Relaxed crystal structures

Ag2CrO2 (P-3m1), relaxed in r2SCAN:
{"group": "P-3m1", "cell": {"a": 2.943, "c": 8.685}, "sites": [["Cr", "1a", 0, 0, 0], ["O", "2d", "1/3", "2/3", 0.1143], ["Ag", "2d", "1/3", "2/3", 0.3699]]}

Na2CrNbO4 (P63/mmc), relaxed in r2SCAN:
{"group": "P6_3/mmc", "cell": {"a": 2.962, "c": 22.107}, "sites": [["Cr", "2a", 0, 0, 0], ["O", "4f", "1/3", "2/3", 0.0478], ["Na", "4f", "2/3", "1/3", 0.12], ["O", "4e", 0, 0, 0.1911], ["Nb", "2c", "1/3", "2/3", 0.25]]}

Na5Cr2Nb3O10 (P3m1), relaxed in r2SCAN:
{"group": "P3m1", "cell": {"a": 2.959, "c": 27.949}, "sites": [["Na", "1a", 0, 0, 0], ["O", "1b", "1/3", "2/3", 0.0569], ["Cr", "1c", "2/3", "1/3", 0.0949], ["O", "1a", 0, 0, 0.1327], ["Na", "1b", "1/3", "2/3", 0.1899], ["O", "1c", "2/3", "1/3", 0.246], ["Nb", "1a", 0, 0, 0.2927], ["O", "1c", "2/3", "1/3", 0.3393], ["Na", "1b", "1/3", "2/3", 0.3957], ["O", "1a", 0, 0, 0.4518], ["Nb", "1c", "2/3", "1/3", 0.4984], ["O", "1a", 0, 0, 0.5454], ["Na", "1c", "2/3", "1/3", 0.6043], ["O", "1b", "1/3", "2/3", 0.6605], ["Nb", "1a", 0, 0, 0.7071], ["O", "1b", "1/3", "2/3", 0.7537], ["Na", "1c", "2/3", "1/3", 0.8101], ["O", "1a", 0, 0, 0.867], ["Cr", "1b", "1/3", "2/3", 0.905], ["O", "1c", "2/3", "1/3", 0.9428]]}

Na5Cr2Nb3O10 (P-6m2), relaxed in r2SCAN:
{"group": "P-6m2", "cell": {"a": 2.957, "c": 28.108}, "sites": [["Na", "1a", 0, 0, 0], ["O", "2h", "1/3", "2/3", 0.0576], ["Cr", "2i", "2/3", "1/3", 0.0953], ["O", "2g", 0, 0, 0.133], ["Na", "2h", "1/3", "2/3", 0.1906], ["O", "2g", 0, 0, 0.2474], ["Nb", "2i", "2/3", "1/3", 0.2937], ["O", "2g", 0, 0, 0.3401], ["Na", "2h", "1/3", "2/3", 0.3969], ["O", "2g", 0, 0, 0.4537], ["Nb", "1f", "2/3", "1/3", 0.5]]}

Na5Cr2Nb3O10 (P-6m2), relaxed in r2SCAN:
{"group": "P-6m2", "cell": {"a": 2.946, "c": 28.577}, "sites": [["Na", "1a", 0, 0, 0], ["O", "2h", "1/3", "2/3", 0.0567], ["Cr", "2i", "2/3", "1/3", 0.0939], ["O", "2g", 0, 0, 0.1311], ["Na", "2h", "1/3", "2/3", 0.1877], ["O", "2g", 0, 0, 0.2458], ["Nb", "2h", "1/3", "2/3", 0.2919], ["O", "2g", 0, 0, 0.3379], ["Na", "2h", "1/3", "2/3", 0.3959], ["O", "2g", 0, 0, 0.454], ["Nb", "1d", "1/3", "2/3", 0.5]]}

Na5Cr2Nb3O10 (R3m), relaxed in r2SCAN:
{"group": "R3m", "cell": {"a": 2.955, "c": 84.466}, "sites": [["Na", "3a", 0, 0, 0], ["O", "3a", 0, 0, 0.6858], ["Cr", "3a", 0, 0, 0.365], ["O", "3a", 0, 0, 0.0444], ["Na", "3a", 0, 0, 0.3975], ["O", "3a", 0, 0, 0.7495], ["Nb", "3a", 0, 0, 0.0982], ["O", "3a", 0, 0, 0.7803], ["Na", "3a", 0, 0, 0.4659], ["O", "3a", 0, 0, 0.8181], ["Nb", "3a", 0, 0, 0.1669], ["O", "3a", 0, 0, 0.849], ["Na", "3a", 0, 0, 0.5346], ["O", "3a", 0, 0, 0.8868], ["Nb", "3a", 0, 0, 0.2355], ["O", "3a", 0, 0, 0.9176], ["Na", "3a", 0, 0, 0.6032], ["O", "3a", 0, 0, 0.9557], ["Cr", "3a", 0, 0, 0.3016], ["O", "3a", 0, 0, 0.6475]]}
